Relaxed point defects in SbAs3Se6 (P21/m)

Each is one defect in a periodic cell, named by the atoms that it adds and removes. Nearby atoms may have rearranged, and its site needn't be the most stable one. Unless it was free, the lattice is the bulk crystal's, which may come from another functional.

One As vacancy (As17Sb6Se36, charge -1), relaxed in r2SCAN+rVV10:
59
Lattice="0 -11.426 0 -11.6417 0 0.0187 3.5917 0 -11.5815" pbc="T T T"
Se 1.881 -8.612 -11.492
Se 1.899 -4.808 -11.513
As -0.836 -0.95 -10.964
As -0.842 -8.606 -10.926
As -0.84 -4.779 -10.933
Se -3.333 -8.591 -10.283
Se -3.317 -4.762 -10.3
Se -3.331 -0.967 -10.302
As 2.061 -10.527 -9.906
As 2.066 -2.902 -9.897
As 2.057 -6.684 -9.818
Se -0.208 -10.517 -9.066
Se -0.232 -6.681 -9.054
Se -0.203 -2.889 -9.085
Se -6.231 -10.462 -8.171
Se -6.107 -6.817 -8.153
Se -6.124 -2.847 -8.232
Se -9.105 -4.79 -7.444
As -4.652 -0.995 -7.363
Se -9.227 -8.617 -7.29
As -4.495 -4.846 -7.258
Se -9.134 -1.023 -7.33
As -4.709 -8.649 -7.163
Se -2.679 -2.886 -6.664
Se -2.557 -6.659 -6.436
Se -2.444 -10.668 -5.997
Sb -7.795 -10.477 -6.005
Sb -7.805 -6.739 -6.03
Sb -7.667 -2.912 -6.037
Sb 0.016 -0.939 -5.723
Sb -0.107 -4.723 -5.559
Sb -0.397 -8.576 -5.408
Se -5.487 -4.753 -5.082
Se -5.577 -0.966 -5.129
Se -5.681 -8.615 -5.007
As -3.577 -2.718 -4.461
Se 1.155 -10.467 -4.286
Se 1.235 -6.603 -4.304
Se 1.245 -2.835 -4.26
As -3.249 -6.575 -4.122
Se -2.176 -0.484 -3.995
Se -1.826 -4.575 -3.476
Se -1.826 -8.327 -3.242
Se -7.801 -8.569 -2.418
Se -7.762 -4.771 -2.433
Se -7.82 -0.947 -2.444
As -10.095 -4.766 -1.781
As -10.114 -8.555 -1.706
As -10.133 -0.937 -1.733
Se -4.766 -10.484 -1.187
Se -4.76 -6.697 -1.17
Se -4.757 -2.871 -1.206
As -7.218 -2.864 -0.571
As -7.213 -10.475 -0.522
As -7.217 -6.687 -0.543
Se -10.047 -10.467 -0.066
Se -10.036 -6.658 -0.088
Se -10.029 -2.867 -0.114
Se -1.736 -0.97 -0.027

One As vacancy (As17Sb6Se36, charge +1), loosely relaxed in r2SCAN+rVV10:
59
Lattice="0 -11.426 0 -11.6417 0 0.0187 3.5917 0 -11.5815" pbc="T T T"
Se 1.91 -4.769 -11.577
As -0.837 -4.756 -10.951
As -0.855 -8.58 -10.944
As -0.855 -0.936 -10.945
Se -3.343 -8.553 -10.328
Se -3.305 -4.756 -10.325
Se -3.354 -0.967 -10.325
As 2.067 -2.854 -9.953
As 2.033 -10.474 -9.931
As 2.062 -6.672 -9.937
Se -0.212 -10.46 -9.055
Se -0.188 -6.641 -9.079
Se -0.172 -2.891 -9.072
Se -6.271 -10.488 -8.129
Se -6.091 -6.826 -8.092
Se -6.1 -2.757 -8.082
Se -9.049 -4.792 -7.35
As -4.679 -8.654 -7.283
Se -9.196 -8.604 -7.265
Se -9.179 -0.993 -7.272
As -4.681 -0.917 -7.3
As -4.426 -4.761 -7.206
Se -2.584 -2.854 -6.56
Se -2.552 -6.678 -6.545
Sb -7.833 -6.706 -5.974
Sb -7.841 -2.901 -5.951
Sb -7.869 -10.512 -5.932
Sb -0.335 -4.739 -5.686
Sb -0.16 -8.596 -5.605
Sb -0.121 -0.873 -5.618
Se -5.411 -8.612 -4.994
Se -5.397 -4.758 -5.015
Se -5.402 -0.9 -5.004
Se -3.462 -10.443 -4.45
Se 1.109 -6.655 -4.376
Se 1.099 -2.818 -4.361
As -3.42 -6.655 -4.284
As -3.426 -2.799 -4.292
Se 1.215 -10.447 -4.243
Se -1.88 -0.864 -3.555
Se -1.895 -8.656 -3.522
Se -1.823 -4.756 -3.479
Se -7.839 -4.753 -2.473
Se -7.832 -8.555 -2.439
Se -7.835 -0.942 -2.447
As -10.123 -8.541 -1.672
As -10.114 -4.748 -1.667
As -10.125 -0.948 -1.681
Se -4.743 -6.669 -1.204
Se -4.743 -2.822 -1.192
Se -4.77 -10.475 -1.142
As -7.215 -6.662 -0.58
As -7.221 -2.844 -0.571
As -7.238 -10.47 -0.538
Se -10.04 -10.459 -0.049
Se -1.721 -8.582 0.002
Se -9.99 -6.637 -0.015
Se -9.992 -2.857 -0.023
Se -1.737 -0.938 -0.009

One As vacancy (As17Sb6Se36, charge +3), loosely relaxed in r2SCAN+rVV10:
59
Lattice="0 -11.426 0 -11.6417 0 0.0187 3.5917 0 -11.5815" pbc="T T T"
Se 1.905 -8.579 -11.485
Se 1.973 -4.899 -11.299
As -0.948 -8.587 -11.106
As -0.883 -4.827 -10.991
As -0.866 -1.006 -11.043
Se -3.354 -8.564 -10.414
Se -3.354 -4.779 -10.404
Se -3.16 -0.96 -10.363
Se 1.959 -10.47 -10.08
As 1.961 -6.795 -9.739
As 2.003 -3.242 -9.475
Se -0.166 -10.533 -9.134
Se -0.342 -6.833 -9.097
Se -0.346 -3.005 -9.075
Se -6.118 -6.605 -8.179
Se -6.137 -2.884 -8.163
Se -6.166 -10.465 -8.126
Se -9.305 -4.681 -7.445
As -4.588 -8.606 -7.307
As -4.514 -4.726 -7.303
Se -9.163 -0.946 -7.273
As -4.583 -0.919 -7.268
Se -9.089 -8.577 -7.222
Se -2.604 -10.459 -6.524
Se -2.511 -6.656 -6.457
Se -2.536 -2.79 -6.472
Sb -7.793 -2.852 -6.052
Sb -7.603 -6.749 -6.016
Sb -7.784 -10.528 -5.929
Sb -0.159 -8.494 -5.529
Sb -0.333 -4.695 -5.516
Sb -0.158 -0.895 -5.479
Se -5.574 -8.483 -5.089
Se -5.512 -0.964 -5.058
Se -5.339 -4.711 -5.035
Se 1.17 -6.567 -4.281
As -3.476 -2.813 -4.255
As -3.31 -10.451 -4.219
Se 1.232 -10.396 -4.23
As -3.438 -6.583 -4.242
Se 1.155 -2.819 -4.236
Se -1.824 -8.569 -3.388
Se -1.898 -4.713 -3.336
Se -1.845 -0.858 -3.325
Se -7.841 -8.583 -2.509
Se -7.829 -4.689 -2.492
Se -7.818 -0.928 -2.528
As -10.162 -8.552 -1.756
As -10.128 -0.929 -1.791
As -10.153 -4.718 -1.728
Se -4.798 -10.489 -1.317
Se -4.75 -6.744 -1.262
Se -4.774 -2.976 -1.27
As -7.267 -10.471 -0.715
As -7.279 -6.681 -0.623
As -7.234 -2.928 -0.65
Se -10.011 -10.469 -0.12
Se -9.956 -6.646 -0.086
Se -10.011 -2.817 -0.114

One As vacancy (As17Sb6Se36, charge -2, atomic moments summing to 0.7 μB), loosely relaxed in r2SCAN+rVV10:
59
Lattice="0 -11.426 0 -11.6417 0 0.0187 3.5917 0 -11.5815" pbc="T T T"
Se 1.868 -8.514 -11.489
Se 1.851 -1.024 -11.471
As -0.864 -4.761 -11.108
As -0.574 -8.698 -10.779
As -0.586 -0.818 -10.781
Se -3.377 -8.573 -10.319
Se -3.338 -4.763 -10.343
Se -3.39 -0.945 -10.326
As 2.121 -6.687 -10.02
As 2.111 -2.863 -10.013
Se -0.293 -10.493 -9.056
Se -0.111 -6.693 -9.031
Se -0.12 -2.855 -9.038
Se -6.184 -10.49 -8.105
Se -6.186 -6.669 -8.09
Se -6.189 -2.893 -8.078
Se -9.171 -8.63 -7.353
As -4.623 -8.599 -7.3
Se -9.181 -4.801 -7.289
As -4.627 -4.79 -7.273
Se -9.156 -0.985 -7.336
As -4.625 -0.986 -7.288
Se -2.551 -10.478 -6.508
Se -2.541 -6.673 -6.532
Se -2.547 -2.85 -6.526
Sb -7.9 -10.514 -5.98
Sb -7.941 -6.737 -5.965
Sb -7.934 -2.874 -5.94
Sb -0.266 -8.547 -5.632
Sb -0.243 -4.725 -5.649
Sb -0.268 -0.906 -5.617
Se -5.428 -8.566 -5.029
Se -5.407 -4.765 -4.996
Se -5.439 -0.956 -5.023
As -3.431 -10.446 -4.254
Se 1.158 -10.439 -4.321
As -3.455 -6.638 -4.299
Se 1.121 -6.639 -4.33
As -3.449 -2.844 -4.288
Se 1.122 -2.821 -4.321
Se -1.822 -8.578 -3.454
Se -1.833 -4.754 -3.482
Se -1.829 -0.928 -3.443
Se -7.824 -8.525 -2.484
Se -7.919 -4.758 -2.48
Se -7.831 -0.964 -2.482
As -10.099 -8.558 -1.72
As -10.168 -4.748 -1.701
As -10.108 -0.927 -1.724
Se -4.785 -6.62 -1.246
Se -4.794 -2.901 -1.247
Se -4.629 -10.488 -1.1
As -7.19 -6.707 -0.571
As -7.2 -2.807 -0.574
As -7.15 -10.467 -0.414
Se -9.988 -10.46 -0.079
Se -10.024 -6.671 -0.056
Se -10.033 -2.828 -0.058
Se -1.757 -4.771 -0.033

One As vacancy (As17Sb6Se36, atomic moments summing to 0.5 μB), loosely relaxed in r2SCAN+rVV10:
59
Lattice="0 -11.426 0 -11.6417 0 0.0187 3.5917 0 -11.5815" pbc="T T T"
Se 1.935 -4.676 -11.442
As -0.91 -4.689 -11.055
As -0.949 -0.968 -11.101
As -0.795 -8.548 -10.905
Se -3.154 -8.522 -10.373
Se -3.36 -4.688 -10.39
Se -3.37 -0.924 -10.385
Se 1.988 -10.486 -10.264
As 2.007 -2.768 -9.86
As 1.996 -6.476 -9.791
Se -0.143 -10.352 -9.205
Se -0.319 -6.633 -9.156
Se -0.272 -2.776 -9.102
Se -6.101 -6.653 -8.157
Se -6.122 -10.458 -8.108
Se -6.123 -2.885 -8.104
Se -9.172 -4.841 -7.493
Se -9.165 -8.618 -7.318
As -4.554 -8.606 -7.282
As -4.578 -4.76 -7.287
Se -9.067 -0.977 -7.262
As -4.587 -0.955 -7.248
Se -2.516 -10.461 -6.525
Se -2.449 -6.658 -6.467
Se -2.5 -2.826 -6.506
Sb -7.872 -6.687 -6.101
Sb -7.807 -10.475 -5.952
Sb -7.865 -2.913 -5.989
Sb -0.312 -4.721 -5.573
Sb -0.159 -0.91 -5.575
Sb -0.24 -8.525 -5.478
Se -5.389 -8.526 -5.042
Se -5.337 -4.761 -5.005
Se -5.458 -0.958 -5.018
As -3.381 -10.454 -4.269
Se 1.237 -10.441 -4.263
As -3.456 -6.622 -4.271
Se 1.192 -6.587 -4.315
As -3.431 -2.837 -4.29
Se 1.195 -2.825 -4.298
Se -1.808 -0.909 -3.453
Se -1.842 -4.718 -3.402
Se -1.842 -8.591 -3.34
Se -7.792 -8.507 -2.523
Se -7.905 -4.728 -2.496
Se -7.893 -0.869 -2.499
As -10.124 -8.502 -1.796
As -10.196 -4.723 -1.708
As -10.187 -0.867 -1.743
Se -4.833 -10.515 -1.336
Se -4.818 -6.473 -1.329
Se -4.797 -2.79 -1.259
As -7.227 -10.445 -0.705
As -7.213 -6.584 -0.699
As -7.34 -2.818 -0.578
Se -10.073 -10.377 -0.126
Se -10.058 -6.668 -0.111
Se -10.007 -2.809 -0.06
Se -1.755 -1.008 -0.059

One As vacancy (As17Sb6Se36, charge +2, atomic moments summing to 0.7 μB), loosely relaxed in r2SCAN+rVV10:
59
Lattice="0 -11.426 0 -11.6417 0 0.0187 3.5917 0 -11.5815" pbc="T T T"
Se 1.885 -8.58 -11.516
Se 1.998 -4.912 -11.308
As -0.945 -8.574 -11.066
As -0.876 -4.82 -10.977
As -0.824 -0.972 -11.031
Se -3.364 -8.572 -10.396
Se -3.339 -4.783 -10.386
Se -3.136 -0.978 -10.357
Se 1.961 -10.491 -10.125
As 1.989 -6.82 -9.752
As 2.025 -3.259 -9.483
Se -0.176 -10.547 -9.147
Se -0.324 -6.804 -9.094
Se -0.323 -2.981 -9.074
Se -6.106 -6.581 -8.193
Se -6.137 -2.878 -8.166
Se -6.166 -10.46 -8.127
Se -9.31 -4.663 -7.458
As -4.589 -8.609 -7.302
As -4.52 -4.716 -7.29
Se -9.179 -0.946 -7.271
As -4.582 -0.916 -7.275
Se -9.086 -8.571 -7.213
Se -2.622 -10.448 -6.527
Se -2.513 -6.653 -6.469
Se -2.535 -2.774 -6.469
Sb -7.801 -2.846 -6.065
Sb -7.593 -6.748 -6.032
Sb -7.788 -10.527 -5.938
Sb -0.141 -8.491 -5.545
Sb -0.345 -4.691 -5.531
Sb -0.143 -0.887 -5.484
Se -5.594 -8.477 -5.089
Se -5.512 -0.961 -5.065
Se -5.347 -4.71 -5.021
As -3.438 -6.576 -4.256
Se 1.157 -6.562 -4.303
As -3.485 -2.811 -4.259
As -3.317 -10.433 -4.22
Se 1.24 -10.398 -4.239
Se 1.144 -2.825 -4.249
Se -1.82 -8.563 -3.412
Se -1.902 -4.712 -3.351
Se -1.86 -0.844 -3.349
Se -7.846 -8.599 -2.479
Se -7.858 -4.713 -2.473
Se -7.814 -0.948 -2.516
As -10.125 -0.947 -1.785
As -10.17 -8.569 -1.74
As -10.171 -4.739 -1.706
Se -4.8 -10.478 -1.294
Se -4.783 -2.98 -1.272
Se -4.759 -6.741 -1.238
As -7.252 -10.487 -0.697
As -7.217 -2.919 -0.651
As -7.276 -6.681 -0.599
Se -10.025 -10.486 -0.115
Se -9.972 -6.675 -0.069
Se -10.03 -2.823 -0.105

One As vacancy (As17Sb6Se36, charge -3), relaxed in r2SCAN+rVV10:
59
Lattice="0 -11.426 0 -11.6417 0 0.0187 3.5917 0 -11.5815" pbc="T T T"
Se 1.934 -8.568 -11.426
Se 1.935 -4.774 -11.389
Se 1.94 -0.992 -11.405
As -0.796 -8.591 -10.941
As -0.812 -4.773 -10.931
As -0.801 -0.936 -10.941
Se -3.328 -8.56 -10.362
Se -3.334 -4.762 -10.38
Se -3.327 -0.966 -10.363
As 2.108 -10.509 -9.768
As 2.042 -6.69 -9.712
As 2.036 -2.904 -9.686
Se -0.202 -10.492 -9.033
Se -0.295 -6.695 -9.047
Se -0.303 -2.875 -9.039
Se -6.255 -6.619 -8.273
Se -6.241 -2.922 -8.295
Se -6.107 -10.489 -8.189
As -4.782 -4.778 -7.454
Se -9.188 -8.607 -7.315
Se -9.271 -4.795 -7.316
Se -9.201 -0.96 -7.331
As -4.457 -8.703 -7.213
As -4.431 -0.826 -7.214
Se -2.73 -10.48 -6.764
Se -2.55 -6.717 -6.467
Se -2.525 -2.811 -6.461
Sb -7.716 -10.504 -6.069
Sb -7.664 -6.747 -6.054
Sb -7.656 -2.828 -6.085
Sb -0.107 -4.714 -5.656
Sb -0.387 -8.552 -5.394
Sb -0.436 -0.893 -5.39
Se -5.592 -4.761 -5.203
Se -5.587 -8.617 -5.088
Se -5.578 -0.931 -5.088
Se 1.154 -6.645 -4.324
Se 1.147 -2.795 -4.329
Se 1.094 -10.444 -4.158
As -3.332 -6.672 -4.193
As -3.346 -2.82 -4.195
Se -1.838 -4.757 -3.421
Se -1.976 -8.515 -3.34
Se -2.001 -0.984 -3.313
Se -7.792 -8.569 -2.502
Se -7.779 -4.751 -2.538
Se -7.794 -0.933 -2.509
As -10.105 -8.574 -1.783
As -10.079 -4.745 -1.804
As -10.102 -0.918 -1.785
Se -4.72 -10.482 -1.209
Se -4.699 -6.679 -1.188
Se -4.7 -2.857 -1.189
As -7.166 -10.468 -0.588
As -7.199 -6.672 -0.615
As -7.198 -2.839 -0.622
Se -10.021 -10.456 -0.125
Se -9.975 -6.635 -0.138
Se -9.978 -2.856 -0.142
